Relaxed point defects in RhInS3 (R3m)

Each is one defect in a periodic cell, named by the atoms that it adds and removes. Nearby atoms may have rearranged, and its site needn't be the most stable one. Unless it was free, the lattice is the bulk crystal's, which may come from another functional.

S in place of one Rh atom (In10Rh9S31, charge -1), loosely relaxed in r2SCAN+rVV10:
50
Lattice="-9.2315 3.1979 0 -1.8463 5.3298 -8.7949 -1.8463 -7.4617 -8.7949" pbc="T T T"
S -7.423 0.044 -16.482
S -11.135 0.066 -16.509
In -5.543 -3.286 -14.08
In -10.988 -0.074 -14.129
In -3.649 -0.031 -14.128
In -7.335 -0.075 -14.042
S -3.632 -4.298 -12.877
S -5.465 -1.133 -12.867
S -11.061 2.06 -12.87
S -9.181 -1.119 -12.801
S -7.349 2.072 -12.841
S -3.674 2.072 -12.805
S -8.986 -3.004 -10.081
S -11.137 6.143 -10.05
S -5.55 -3.141 -9.938
S -11.097 0.032 -9.948
S -3.725 0.02 -9.935
S -7.371 0.064 -9.934
S -9.247 3.224 -9.93
S -5.576 3.241 -9.925
Rh -7.404 -4.206 -8.776
Rh -3.716 -4.22 -8.77
Rh -9.229 -1.015 -8.793
Rh -5.552 -1.019 -8.752
Rh -1.869 -1.043 -8.775
Rh -3.729 2.149 -8.769
Rh -7.408 2.179 -8.751
Rh -9.277 5.363 -8.766
Rh -5.592 5.367 -8.763
S -1.846 -5.293 -7.723
S -7.392 -2.084 -7.697
S -3.707 -2.107 -7.704
S -9.254 1.091 -7.711
S -5.563 1.113 -7.671
S -1.883 1.081 -7.708
S -7.411 4.319 -7.686
S -3.73 4.293 -7.678
In -7.362 -2.199 -5.258
In -3.65 -2.199 -5.264
In -9.226 0.979 -5.277
In -1.829 1.035 -5.275
In -7.288 4.225 -5.261
In -5.511 1.052 -5.222
S -9.18 3.144 -4.143
S -7.359 -0.066 -4.048
S -3.655 -0.066 -4.046
S -5.508 3.147 -3.936
S -2.101 1.212 -1.249
S -5.594 1.112 -1.142
S -9.368 3.249 -1.078

S in place of one Rh atom (In10Rh9S31, charge -3), loosely relaxed in r2SCAN+rVV10:
50
Lattice="-9.2315 3.1979 0 -1.8463 5.3298 -8.7949 -1.8463 -7.4617 -8.7949" pbc="T T T"
S -11.123 0.089 -16.594
S -7.389 0.052 -16.474
In -11.025 -0.196 -14.225
In -3.611 0.019 -14.143
In -7.371 -0.145 -14.04
S -3.655 -4.516 -13.081
S -5.429 -1.176 -12.955
S -11.065 1.956 -12.956
S -9.229 -1.253 -12.934
S -7.318 2.044 -12.93
S -3.605 2.053 -12.804
S -8.852 -2.931 -10.085
S -11.138 6.06 -10.073
S -11.064 0.042 -9.967
S -9.228 3.226 -9.976
S -5.583 3.256 -9.965
S -5.498 -3.097 -9.92
S -3.719 0.018 -9.941
S -7.336 0.076 -9.932
Rh -9.274 5.377 -8.851
Rh -7.358 -4.167 -8.786
Rh -3.677 -4.185 -8.771
Rh -9.183 -0.997 -8.8
Rh -11.067 2.181 -8.81
Rh -7.399 2.208 -8.782
Rh -3.701 2.151 -8.813
Rh -5.585 5.403 -8.821
Rh -5.516 -0.994 -8.728
S -3.726 4.304 -7.761
S -1.808 -5.295 -7.744
S -7.361 -2.058 -7.658
S -3.657 -2.077 -7.669
S -9.232 1.112 -7.723
S -1.858 1.119 -7.722
S -7.387 4.369 -7.72
S -5.548 1.146 -7.641
In -3.684 4.112 -5.367
In -9.308 1.45 -5.254
In -7.367 -2.155 -5.209
In -3.54 -2.068 -5.191
In -1.82 0.562 -5.207
In -5.548 1.062 -5.163
In -7.585 3.89 -5.222
S -7.507 0.011 -4.121
S -5.481 3.216 -3.978
S -3.884 -0.066 -3.78
S -9.232 3.196 -3.233
S -2.117 1.293 -1.266
S -5.56 1.161 -1.187
S -0.262 0.095 -1.095

S in place of one Rh atom (In10Rh9S31, charge -5), loosely relaxed in r2SCAN+rVV10:
50
Lattice="-9.2315 3.1979 0 -1.8463 5.3298 -8.7949 -1.8463 -7.4617 -8.7949" pbc="T T T"
S -11.164 0.104 -16.689
S -7.387 0.054 -16.416
In -11.051 -0.204 -14.33
In -3.614 0.028 -14.154
In -7.364 -0.156 -13.99
S -3.668 -4.511 -13.127
S -9.277 -1.243 -12.965
S -11.058 1.928 -12.993
S -7.278 2.067 -12.958
S -5.414 -1.206 -12.948
S -3.591 2.011 -12.731
S -8.7 -2.897 -10.184
S -11.067 5.882 -10.156
S -11.074 0.054 -9.961
S -5.501 -3.092 -9.911
S -3.706 0.022 -9.932
S -7.34 0.096 -9.931
S -9.192 3.205 -9.943
S -5.575 3.253 -9.923
Rh -7.327 -4.178 -8.776
Rh -3.705 -4.141 -8.751
Rh -9.182 -0.992 -8.815
Rh -3.682 2.144 -8.806
Rh -11.059 2.184 -8.794
Rh -9.223 5.326 -8.815
Rh -5.586 5.415 -8.785
Rh -5.518 -0.991 -8.732
Rh -7.391 2.193 -8.735
S -3.668 4.331 -7.767
S -1.813 -5.294 -7.75
S -7.374 -2.061 -7.678
S -3.665 -2.044 -7.653
S -9.24 1.086 -7.695
S -1.841 1.126 -7.728
S -5.525 1.138 -7.611
S -7.333 4.34 -7.632
In -3.735 4.084 -5.398
In -7.356 -2.177 -5.239
In -3.443 -2.026 -5.18
In -1.841 0.535 -5.22
In -9.315 1.418 -5.215
In -7.612 3.853 -5.189
In -5.54 1.022 -5.144
S -7.496 -0.037 -4.103
S -5.505 3.188 -3.963
S -3.9 -0.071 -3.71
S -9.278 3.253 -3.266
S -2.245 1.392 -1.298
S -0.501 0.384 -1.231
S -5.547 1.138 -1.15

S in place of one Rh atom (In10Rh9S31, charge +2, atomic moments summing to 0.8 μB), loosely relaxed in r2SCAN+rVV10:
50
Lattice="-9.2315 3.1979 0 -1.8463 5.3298 -8.7949 -1.8463 -7.4617 -8.7949" pbc="T T T"
S -7.412 0.048 -16.529
S -10.987 -0.021 -16.402
In -7.353 -0.034 -14.069
In -5.534 -3.248 -13.96
In -3.651 -0.018 -13.995
In -11.036 -0.046 -13.947
S -7.343 2.104 -12.882
S -3.665 2.154 -12.863
S -3.671 -4.348 -12.823
S -9.157 -1.145 -12.822
S -5.509 -1.091 -12.826
S -11.02 2.113 -12.819
S -9.248 -3.188 -9.988
S -5.57 -3.177 -9.977
S -11.106 0.015 -9.999
S -7.412 0.027 -10.005
S -3.718 0.062 -10.003
S -9.265 3.267 -10.003
S -5.546 3.254 -9.986
S -11.097 6.486 -9.962
Rh -1.873 -1.026 -8.85
Rh -7.412 2.175 -8.852
Rh -3.698 -4.25 -8.819
Rh -7.414 -4.238 -8.804
Rh -9.263 -1.055 -8.835
Rh -5.563 -1.022 -8.837
Rh -3.725 2.199 -8.811
Rh -9.242 5.394 -8.801
Rh -5.547 5.361 -8.809
S -7.398 -2.09 -7.754
S -3.713 -2.103 -7.797
S -9.249 1.091 -7.822
S -5.559 1.107 -7.8
S -1.87 1.096 -7.775
S -7.408 4.299 -7.804
S -1.862 -5.175 -7.648
S -3.819 4.245 -7.614
In -9.217 1.013 -5.37
In -7.351 -2.173 -5.303
In -3.666 -2.172 -5.341
In -1.841 1.036 -5.335
In -5.527 1.06 -5.335
In -7.36 4.247 -5.344
S -9.212 3.154 -4.166
S -7.369 -0.025 -4.125
S -3.688 -0.032 -4.132
S -5.581 3.152 -4.036
S -5.552 1.11 -1.169
S -1.874 1.089 -1.168
S -9.251 3.201 -0.181

S in place of one Rh atom (In10Rh9S31, charge -4, atomic moments summing to 0.7 μB), loosely relaxed in r2SCAN+rVV10:
50
Lattice="-9.2315 3.1979 0 -1.8463 5.3298 -8.7949 -1.8463 -7.4617 -8.7949" pbc="T T T"
S -11.151 0.101 -16.663
S -7.386 0.053 -16.446
In -11.049 -0.203 -14.302
In -3.621 0.025 -14.138
In -7.364 -0.148 -14.019
S -3.664 -4.516 -13.112
S -9.261 -1.244 -12.971
S -11.065 1.934 -12.984
S -5.429 -1.197 -12.947
S -7.289 2.057 -12.946
S -3.597 2.031 -12.753
S -8.77 -2.911 -10.135
S -11.092 5.961 -10.114
S -11.066 0.046 -9.96
S -9.202 3.204 -9.957
S -5.492 -3.093 -9.914
S -3.709 0.017 -9.933
S -7.333 0.083 -9.927
S -5.573 3.252 -9.939
Rh -7.339 -4.171 -8.784
Rh -3.688 -4.157 -8.755
Rh -9.18 -0.994 -8.803
Rh -3.681 2.145 -8.809
Rh -11.058 2.178 -8.799
Rh -7.389 2.197 -8.754
Rh -9.247 5.343 -8.84
Rh -5.585 5.407 -8.803
Rh -5.512 -0.994 -8.726
S -3.695 4.319 -7.753
S -1.81 -5.286 -7.737
S -7.364 -2.059 -7.666
S -3.657 -2.061 -7.656
S -9.231 1.096 -7.704
S -1.842 1.118 -7.724
S -7.353 4.353 -7.676
S -5.531 1.141 -7.62
In -3.723 4.09 -5.377
In -7.358 -2.174 -5.223
In -3.479 -2.037 -5.179
In -1.838 0.54 -5.209
In -9.317 1.429 -5.228
In -7.603 3.871 -5.215
In -5.545 1.039 -5.146
S -7.505 -0.019 -4.114
S -5.51 3.201 -3.965
S -3.898 -0.066 -3.728
S -9.246 3.24 -3.265
S -2.19 1.354 -1.294
S -0.432 0.291 -1.18
S -5.549 1.148 -1.172

Rh in place of one S atom (In10Rh11S29, charge +1, atomic moments summing to 1.7 μB), loosely relaxed in r2SCAN+rVV10:
50
Lattice="-9.2315 3.1979 0 -1.8463 5.3298 -8.7949 -1.8463 -7.4617 -8.7949" pbc="T T T"
S -11.094 0.078 -16.552
S -7.393 0.101 -16.49
In -11.114 -0.218 -14.102
In -3.643 -0.126 -14.071
In -7.331 -0.124 -14.029
S -7.051 2.182 -13.414
S -5.479 -1.284 -12.933
S -9.204 -1.191 -12.887
S -11.03 1.947 -12.896
S -3.664 -4.465 -12.793
S -9.233 -3.087 -9.96
S -7.414 0.105 -10.028
S -3.709 0.071 -10.021
S -9.336 3.296 -10.007
S -5.563 3.467 -10.019
S -11.063 6.491 -10.03
S -5.504 -3.068 -9.858
S -11.146 0.113 -9.908
Rh -7.501 2.25 -8.955
Rh -5.507 -0.921 -8.86
Rh -3.653 2.203 -8.914
Rh -9.239 5.431 -8.852
Rh -1.853 -7.365 -8.827
Rh -7.388 -4.132 -8.778
Rh -3.694 -4.094 -8.774
Rh -1.952 -0.957 -8.829
Rh -9.244 -0.948 -8.845
Rh -5.542 5.477 -8.761
S -9.233 1.208 -7.791
S -5.611 1.228 -7.816
S -1.896 1.172 -7.755
S -7.424 4.344 -7.75
S -1.832 -5.26 -7.749
S -7.401 -1.973 -7.739
S -3.68 4.314 -7.738
Rh -3.783 0.35 -6.715
In -3.674 -2.284 -6.632
In -7.349 -2.278 -5.293
In -9.105 0.972 -5.326
In -3.669 3.963 -5.294
In -7.353 4.104 -5.295
S -2.038 -3.131 -4.706
In -2.121 0.586 -4.69
In -5.251 0.615 -4.551
S -9.127 3.039 -3.991
S -5.541 3.057 -3.998
S -7.49 -0.218 -3.938
S -3.658 -0.919 -3.178
S -5.513 1.206 -1.136
S -1.862 1.202 -1.099

Rh in place of one S atom (In10Rh11S29, charge -1), loosely relaxed in r2SCAN+rVV10:
50
Lattice="-9.2315 3.1979 0 -1.8463 5.3298 -8.7949 -1.8463 -7.4617 -8.7949" pbc="T T T"
S -11.103 0.026 -16.587
S -7.393 0.038 -16.575
In -11.043 -0.058 -14.162
In -3.669 -0.031 -14.249
In -7.346 -0.036 -14.123
In -5.737 -3.36 -13.858
S -5.457 -1.046 -12.955
S -11.061 2.118 -13.008
S -3.706 2.084 -12.988
S -3.611 -4.298 -12.918
S -9.201 -1.067 -12.922
S -7.359 2.123 -12.949
S -9.212 -3.236 -10.115
S -5.662 -3.237 -10.129
S -11.095 0.046 -10.063
S -7.377 0.102 -9.99
S -3.726 0.079 -9.967
S -11.13 6.375 -9.952
S -9.212 3.224 -9.937
S -5.555 3.211 -9.882
Rh -3.71 -4.274 -8.921
Rh -9.235 -1.023 -8.91
Rh -5.578 -0.994 -8.855
Rh -7.409 -4.254 -8.835
Rh -1.872 -1.044 -8.837
Rh -9.263 5.333 -8.794
Rh -5.541 5.328 -8.773
Rh -7.387 2.172 -8.745
Rh -3.729 2.154 -8.736
S -1.859 -5.304 -7.895
S -3.743 -2.137 -7.863
S -7.416 -2.103 -7.833
S -9.265 1.06 -7.775
S -1.85 1.07 -7.734
S -5.558 1.068 -7.595
S -7.386 4.297 -7.575
S -3.704 4.295 -7.607
In -7.338 -2.136 -5.393
In -3.693 -2.139 -5.423
In -9.195 1.033 -5.317
In -1.795 1.03 -5.291
In -5.529 1.348 -4.98
In -7.065 4.066 -5.004
S -7.393 -0.087 -4.095
S -3.649 -0.083 -4.134
S -9.212 3.136 -4.093
Rh -5.41 3.226 -3.185
S -1.893 1.017 -1.21
S -5.536 1.085 -1.217
Rh -0.036 -0.014 -0.056

Rh in place of one S atom (In10Rh11S29, charge -3), loosely relaxed in r2SCAN+rVV10:
50
Lattice="-9.2315 3.1979 0 -1.8463 5.3298 -8.7949 -1.8463 -7.4617 -8.7949" pbc="T T T"
S -7.323 0.04 -16.565
S -11.065 0.053 -16.612
In -11.133 -0.14 -14.187
In -3.689 -0.107 -14.242
In -7.34 -0.178 -14.137
In -5.891 -3.51 -13.341
S -9.248 -1.176 -13.023
S -11.078 2.024 -13.008
S -7.401 2.014 -12.985
S -3.694 2.029 -13.006
S -5.458 -1.048 -12.861
S -3.555 -4.342 -12.734
S -9.091 -3.315 -10.2
S -5.493 -3.147 -10.019
S -11.032 0.094 -10.024
S -7.323 0.116 -9.986
S -9.201 3.251 -9.952
S -11.126 6.414 -9.965
S -3.672 0.11 -9.934
S -5.501 3.254 -9.912
Rh -3.633 -4.229 -8.865
Rh -9.171 -0.981 -8.896
Rh -7.338 -4.218 -8.816
Rh -5.507 -0.972 -8.816
Rh -11.048 2.197 -8.792
Rh -7.349 2.218 -8.784
Rh -9.225 5.379 -8.833
Rh -5.488 5.355 -8.802
Rh -3.694 2.21 -8.731
S -1.767 -5.314 -7.881
S -7.366 -2.079 -7.821
S -3.676 -2.1 -7.784
S -9.199 1.106 -7.741
S -1.814 1.137 -7.701
S -5.532 1.127 -7.622
S -7.373 4.345 -7.645
S -3.678 4.339 -7.518
In -7.377 -2.203 -5.392
In -3.704 -2.171 -5.344
In -9.162 1.079 -5.27
In -1.965 1.071 -5.252
In -5.76 1.369 -5.084
In -7.249 3.883 -5.048
S -3.85 -0.061 -4.171
S -7.481 -0.218 -4.031
S -9.465 3.123 -3.982
Rh -5.873 2.948 -2.969
S -5.534 1.171 -1.271
S -1.83 1.056 -1.201
Rh -9.223 3.196 -0.082

Rh in place of one S atom (In10Rh11S29, charge -2, atomic moments summing to 0.8 μB), loosely relaxed in r2SCAN+rVV10:
50
Lattice="-9.2315 3.1979 0 -1.8463 5.3298 -8.7949 -1.8463 -7.4617 -8.7949" pbc="T T T"
S -7.341 0.015 -16.594
S -11.123 0.053 -16.612
In -7.366 -0.171 -14.173
In -3.694 -0.164 -14.23
In -11.202 -0.094 -14.187
S -9.29 -1.116 -13.035
S -7.371 1.997 -12.97
S -3.671 1.973 -12.967
S -5.511 -1.108 -12.924
S -11.084 2.036 -12.947
S -3.612 -4.399 -12.791
In -5.913 -3.522 -12.323
S -9.155 -3.264 -10.105
S -11.036 0.079 -10.021
S -7.325 0.103 -9.969
S -5.526 3.243 -9.982
S -9.221 3.25 -9.984
S -11.147 6.421 -10.018
S -5.48 -3.107 -9.861
S -3.687 0.085 -9.941
Rh -3.619 -4.237 -8.852
Rh -9.179 -0.985 -8.886
Rh -9.268 5.395 -8.857
Rh -5.488 5.357 -8.889
Rh -7.4 -4.226 -8.797
Rh -5.505 -0.939 -8.77
Rh -11.057 2.198 -8.807
Rh -7.359 2.216 -8.802
Rh -3.712 2.234 -8.786
S -1.788 -5.323 -7.867
S -7.379 -2.073 -7.765
S -9.21 1.095 -7.766
S -3.647 -2.096 -7.742
S -1.85 1.138 -7.744
S -7.363 4.364 -7.743
S -3.717 4.368 -7.68
S -5.523 1.164 -7.623
In -7.368 -2.227 -5.339
In -3.674 -2.196 -5.307
In -9.184 0.962 -5.309
In -1.818 1.006 -5.306
In -7.023 4.073 -5.267
In -5.515 1.373 -5.091
S -9.151 3.115 -4.186
S -7.342 -0.139 -4.133
S -3.677 -0.082 -4.134
Rh -6.289 2.853 -3.089
S -1.845 1.089 -1.26
S -5.655 1.213 -1.296
Rh -0.047 0.001 -0.109

In in place of one S atom (In11Rh10S29, charge +1), loosely relaxed in r2SCAN+rVV10:
50
Lattice="-9.2315 3.1979 0 -1.8463 5.3298 -8.7949 -1.8463 -7.4617 -8.7949" pbc="T T T"
Rh -3.695 -2.133 -17.574
S -11.087 -0.006 -16.491
S -7.324 0 -16.462
In -3.636 -0.069 -14.065
In -5.692 -3.337 -13.974
In -10.984 -0.165 -14.041
In -7.342 -0.104 -14.012
S -9.131 -1.467 -13.029
S -3.679 -4.32 -12.891
S -11.015 2.005 -12.885
S -7.358 2.052 -12.851
S -3.749 2.098 -12.896
S -5.456 -1.141 -12.849
S -9.28 3.251 -10.068
S -5.532 3.273 -10.064
S -11.059 0.01 -9.993
S -7.386 0.012 -10.042
S -3.694 0.042 -10.035
S -11.11 6.479 -10.003
S -9.176 -3.207 -9.924
S -5.486 -3.19 -9.853
Rh -5.531 -0.998 -8.858
Rh -11.08 2.171 -8.86
Rh -7.39 2.192 -8.942
Rh -3.724 2.185 -8.875
Rh -9.281 5.383 -8.904
Rh -5.502 5.359 -8.854
Rh -3.625 -4.262 -8.779
Rh -9.188 -1.007 -8.841
Rh -7.352 -4.225 -8.65
S -5.557 1.1 -7.903
S -7.429 4.318 -7.904
S -9.216 1.111 -7.805
S -1.851 1.118 -7.836
S -1.791 -5.301 -7.722
S -3.674 -2.078 -7.741
S -7.355 -2.044 -7.685
S -3.744 4.28 -7.724
In -5.854 1.371 -5.461
In -7.276 3.786 -5.499
In -1.866 1.054 -5.378
In -3.746 -2.074 -5.282
In -9.278 0.986 -5.318
In -7.343 -2.154 -5.234
S -3.913 0.2 -4.31
S -7.412 -0.027 -4.056
S -9.314 3.139 -4.131
In -5.356 3.312 -2.73
S -1.791 1.09 -1.152
S -5.518 1.18 -1.165

In in place of one S atom (In11Rh10S29, charge +3), loosely relaxed in r2SCAN+rVV10:
50
Lattice="-9.2315 3.1979 0 -1.8463 5.3298 -8.7949 -1.8463 -7.4617 -8.7949" pbc="T T T"
S -11.138 -0.018 -16.451
S -7.342 -0.02 -16.446
In -3.7 -0.094 -14.058
In -11.101 -0.069 -13.986
In -7.384 -0.025 -13.985
S -3.838 -4.324 -12.929
S -9.214 -1.275 -12.916
S -5.555 -1.259 -12.889
S -3.663 2.089 -12.912
S -11.043 2.092 -12.836
S -7.312 2.105 -12.813
S -3.737 0 -10.051
S -9.292 3.25 -10.063
S -5.549 3.256 -10.095
S -11.088 -0.008 -10.011
S -7.412 0.006 -10.02
S -11.074 6.441 -10.031
S -9.19 -3.196 -9.866
S -5.581 -3.212 -9.842
Rh -1.881 -1.05 -8.889
Rh -7.415 2.184 -8.931
Rh -3.735 2.154 -8.915
Rh -5.51 5.346 -8.886
Rh -9.309 5.353 -8.866
Rh -3.659 -4.288 -8.829
Rh -9.217 -1.008 -8.841
Rh -5.575 -1.002 -8.84
Rh -7.389 -4.235 -8.597
S -5.57 1.125 -7.915
S -7.394 4.282 -7.877
S -3.742 4.258 -7.858
S -3.702 -2.109 -7.77
S -9.246 1.111 -7.823
S -1.882 1.081 -7.837
S -1.848 -5.321 -7.738
S -7.4 -2.041 -7.636
In -9.206 0.992 -5.353
In -1.732 1.032 -5.376
In -5.494 1.265 -5.438
In -7.125 4.086 -5.436
In -3.903 4.109 -5.394
In -3.679 -2.137 -5.313
In -7.321 -2.116 -5.172
S -3.686 0.077 -4.205
S -9.077 3.169 -4.194
S -7.253 0.116 -4.113
In -5.516 3.243 -2.646
S -1.817 1.083 -1.199
S -5.548 1.163 -1.103
Rh -0.013 -0.017 -0.029

In in place of one S atom (In11Rh10S29, charge -1), loosely relaxed in r2SCAN+rVV10:
50
Lattice="-9.2315 3.1979 0 -1.8463 5.3298 -8.7949 -1.8463 -7.4617 -8.7949" pbc="T T T"
S -11.208 -0.007 -16.48
S -7.429 -0.038 -16.442
In -3.686 -0.136 -14.06
In -7.361 -0.116 -13.971
In -11.141 -0.029 -14.028
S -3.801 -4.267 -12.915
S -5.499 -1.333 -12.95
S -3.488 2.04 -12.938
S -10.989 2.128 -12.851
S -7.235 2.064 -12.853
S -9.304 -1.053 -12.808
S -7.463 0.002 -9.973
S -3.794 -0.013 -10
S -9.355 3.234 -10.012
S -5.642 3.216 -10.038
S -11.187 6.434 -10.041
S -5.624 -3.226 -9.871
S -9.248 -3.148 -9.87
S -11.156 0.003 -9.942
Rh -7.471 2.165 -8.868
Rh -3.813 2.154 -8.891
Rh -5.614 5.326 -8.856
Rh -3.746 -4.279 -8.765
Rh -9.288 -1.012 -8.758
Rh -5.627 -1.026 -8.816
Rh -1.942 -1.046 -8.812
Rh -9.376 5.344 -8.849
Rh -7.459 -4.255 -8.637
S -3.756 4.286 -7.884
S -9.294 1.113 -7.751
S -5.639 1.068 -7.795
S -1.957 1.091 -7.755
S -7.525 4.292 -7.82
S -1.907 -5.334 -7.718
S -3.762 -2.113 -7.713
S -7.44 -2.079 -7.644
In -4.104 3.9 -5.444
In -6.903 4.337 -5.389
In -3.537 -2.196 -5.28
In -9.006 1.054 -5.308
In -1.669 1.051 -5.277
In -5.058 1.271 -5.297
In -7.246 -2.12 -5.193
S -7.047 0.095 -4.175
S -8.899 3.252 -4.241
S -3.376 -0.173 -3.975
In -5.616 3.151 -2.746
S -1.908 1.104 -1.191
S -5.646 1.09 -1.098
Rh -0.096 0.001 -0.055

In in place of one S atom (In11Rh10S29, charge -3), loosely relaxed in r2SCAN+rVV10:
50
Lattice="-9.2315 3.1979 0 -1.8463 5.3298 -8.7949 -1.8463 -7.4617 -8.7949" pbc="T T T"
S -11.113 0.067 -16.517
S -7.437 0.101 -16.491
In -5.493 -3.235 -14.266
In -3.68 -0.057 -14.067
In -9.035 2.726 -14.101
In -10.984 -0.007 -14.046
In -7.549 0.319 -14.014
S -5.655 -1.096 -13.048
S -3.679 -4.28 -12.933
S -9.197 -1.202 -12.829
S -11.12 2.089 -12.771
S -3.566 2.028 -12.742
S -6.977 2.235 -12.301
In -5.626 3.221 -10.312
S -9.29 -3.133 -9.977
S -5.614 -3.139 -9.995
S -7.574 0.037 -9.97
S -3.681 0.007 -9.999
S -11.176 0.082 -9.957
S -11.048 6.41 -10
S -9.35 3.214 -9.929
Rh -5.631 -1.004 -8.871
Rh -3.667 2.13 -8.913
Rh -5.58 5.47 -8.915
Rh -1.897 -7.414 -8.838
Rh -7.435 -4.168 -8.815
Rh -3.777 -4.192 -8.821
Rh -9.341 -1.03 -8.79
Rh -7.581 2.122 -8.774
Rh -9.246 5.387 -8.799
Rh -1.924 -1.018 -8.747
S -5.588 1.168 -7.921
S -7.358 4.287 -7.864
S -3.784 4.272 -7.911
S -7.477 -2.021 -7.752
S -1.948 -5.301 -7.725
S -3.822 -2.063 -7.738
S -1.784 1.091 -7.593
S -9.467 1 -7.535
In -5.401 0.908 -5.496
In -7.279 4.223 -5.415
In -3.6 -2.301 -5.285
In -9.074 0.904 -5.155
In -1.6 0.961 -5.195
S -7.154 -0.286 -4.235
S -5.441 3.056 -4.242
S -3.554 -0.069 -4.139
S -8.982 3.074 -3.989
S -5.601 1.183 -1.214
S -1.878 1.174 -1.233

In in place of one S atom (In11Rh10S29, charge +2, atomic moments summing to 0.8 μB), loosely relaxed in r2SCAN+rVV10:
50
Lattice="-9.2315 3.1979 0 -1.8463 5.3298 -8.7949 -1.8463 -7.4617 -8.7949" pbc="T T T"
S -11.139 -0.018 -16.461
S -7.344 -0.022 -16.449
In -3.703 -0.104 -14.05
In -11.1 -0.088 -14.001
In -7.389 -0.039 -13.995
S -3.851 -4.318 -12.946
S -9.212 -1.309 -12.946
S -5.56 -1.272 -12.896
S -3.663 2.086 -12.909
S -11.036 2.076 -12.845
S -7.316 2.094 -12.818
S -9.295 3.249 -10.065
S -5.553 3.257 -10.095
S -11.085 -0.011 -9.993
S -7.413 -0.005 -10.018
S -3.734 -0.003 -10.048
S -11.091 6.451 -10.032
S -9.197 -3.183 -9.853
S -5.557 -3.204 -9.831
Rh -1.877 -1.046 -8.878
Rh -7.412 2.18 -8.939
Rh -3.734 2.158 -8.92
Rh -5.523 5.348 -8.88
Rh -9.304 5.357 -8.872
Rh -3.66 -4.278 -8.797
Rh -9.218 -1.009 -8.811
Rh -5.563 -1.008 -8.832
Rh -7.388 -4.236 -8.599
S -5.57 1.114 -7.915
S -7.418 4.287 -7.893
S -3.73 4.267 -7.867
S -3.693 -2.1 -7.751
S -9.238 1.12 -7.813
S -1.882 1.087 -7.836
S -1.843 -5.318 -7.72
S -7.389 -2.043 -7.636
In -5.517 1.308 -5.452
In -7.082 4.036 -5.47
In -1.726 1.03 -5.377
In -3.94 4.09 -5.408
In -3.681 -2.12 -5.296
In -9.203 0.997 -5.346
In -7.322 -2.112 -5.177
S -3.705 0.105 -4.215
S -9.062 3.176 -4.196
S -7.249 0.116 -4.109
In -5.49 3.256 -2.644
S -1.819 1.097 -1.194
S -5.557 1.152 -1.104
Rh -0.024 -0.004 -0.018

In in place of one S atom (In11Rh10S29, charge -2, atomic moments summing to 0.8 μB), loosely relaxed in r2SCAN+rVV10:
50
Lattice="-9.2315 3.1979 0 -1.8463 5.3298 -8.7949 -1.8463 -7.4617 -8.7949" pbc="T T T"
S -11.124 0.067 -16.525
S -7.457 0.077 -16.514
In -5.494 -3.244 -14.26
In -3.65 -0.079 -14.091
In -11.006 -0.033 -14.06
In -8.998 2.765 -14.12
In -7.529 0.278 -14.032
S -5.627 -1.095 -13.058
S -3.685 -4.278 -12.912
S -9.196 -1.171 -12.824
S -3.593 2.047 -12.831
S -11.066 2.087 -12.814
S -6.998 2.214 -12.354
In -5.595 3.201 -10.346
S -9.295 -3.137 -9.988
S -5.611 -3.138 -9.988
S -7.528 0.045 -9.964
S -3.686 0.005 -9.996
S -11.182 0.076 -9.958
S -11.059 6.404 -9.998
S -9.35 3.218 -9.913
Rh -3.665 2.137 -8.922
Rh -5.609 5.443 -8.899
Rh -7.442 -4.18 -8.827
Rh -3.786 -4.203 -8.809
Rh -9.332 -1.028 -8.804
Rh -5.624 -1.006 -8.846
Rh -7.563 2.147 -8.762
Rh -9.268 5.381 -8.785
Rh -1.932 -1.029 -8.737
S -5.577 1.167 -7.877
S -3.79 4.271 -7.905
S -7.478 -2.04 -7.771
S -7.386 4.301 -7.816
S -1.934 -5.3 -7.746
S -3.811 -2.085 -7.725
S -9.408 1.022 -7.591
S -1.811 1.078 -7.578
In -5.413 0.94 -5.444
In -7.281 4.227 -5.366
In -3.625 -2.23 -5.29
In -9.065 0.922 -5.191
In -1.602 0.968 -5.177
S -7.172 -0.272 -4.221
S -5.437 3.077 -4.198
S -3.559 -0.052 -4.096
S -8.992 3.064 -3.975
S -5.623 1.154 -1.21
S -1.898 1.162 -1.226
Rh -0.058 0.044 -0.049

In in place of one S atom (In11Rh10S29, charge -4, atomic moments summing to 0.8 μB), relaxed in r2SCAN+rVV10:
50
Lattice="-9.2315 3.1979 0 -1.8463 5.3298 -8.7949 -1.8463 -7.4617 -8.7949" pbc="T T T"
S -11.129 0.075 -16.508
S -7.478 0.107 -16.517
In -5.451 -3.223 -14.233
In -10.944 -0.002 -14.052
In -8.962 2.745 -14.083
In -3.754 0.048 -14.023
In -7.313 0.427 -14.039
S -3.632 -4.322 -12.953
S -5.599 -1.162 -12.917
S -9.084 -1.121 -12.918
S -11.109 2.113 -12.852
S -3.433 2.046 -12.569
S -7.034 2.328 -12.115
In -5.595 3.262 -10.313
S -9.339 -3.119 -9.981
S -5.653 -3.141 -10.025
S -7.639 0.042 -9.968
S -3.721 0.02 -10.016
S -11.21 0.092 -9.971
S -11.057 6.426 -9.977
S -9.366 3.232 -9.923
Rh -5.665 -1 -8.916
Rh -3.693 2.131 -8.895
Rh -5.601 5.472 -8.903
Rh -1.925 -7.405 -8.818
Rh -7.468 -4.163 -8.839
Rh -3.819 -4.166 -8.848
Rh -9.382 -1.027 -8.786
Rh -1.973 -1.008 -8.767
Rh -7.602 2.13 -8.756
Rh -9.259 5.394 -8.792
S -5.616 1.155 -7.923
S -3.801 4.276 -7.877
S -7.506 -2.016 -7.762
S -3.869 -2.013 -7.782
S -7.371 4.286 -7.838
S -1.992 -5.287 -7.708
S -1.78 1.09 -7.598
S -9.499 1.01 -7.547
In -5.355 0.836 -5.515
In -7.21 4.246 -5.398
In -3.601 -2.656 -5.324
In -9.09 0.9 -5.159
In -1.612 0.916 -5.208
S -3.519 -0.248 -4.284
S -5.396 3.001 -4.265
S -7.148 -0.246 -4.24
S -8.944 3.102 -4.03
S -5.615 1.175 -1.22
S -1.9 1.169 -1.232
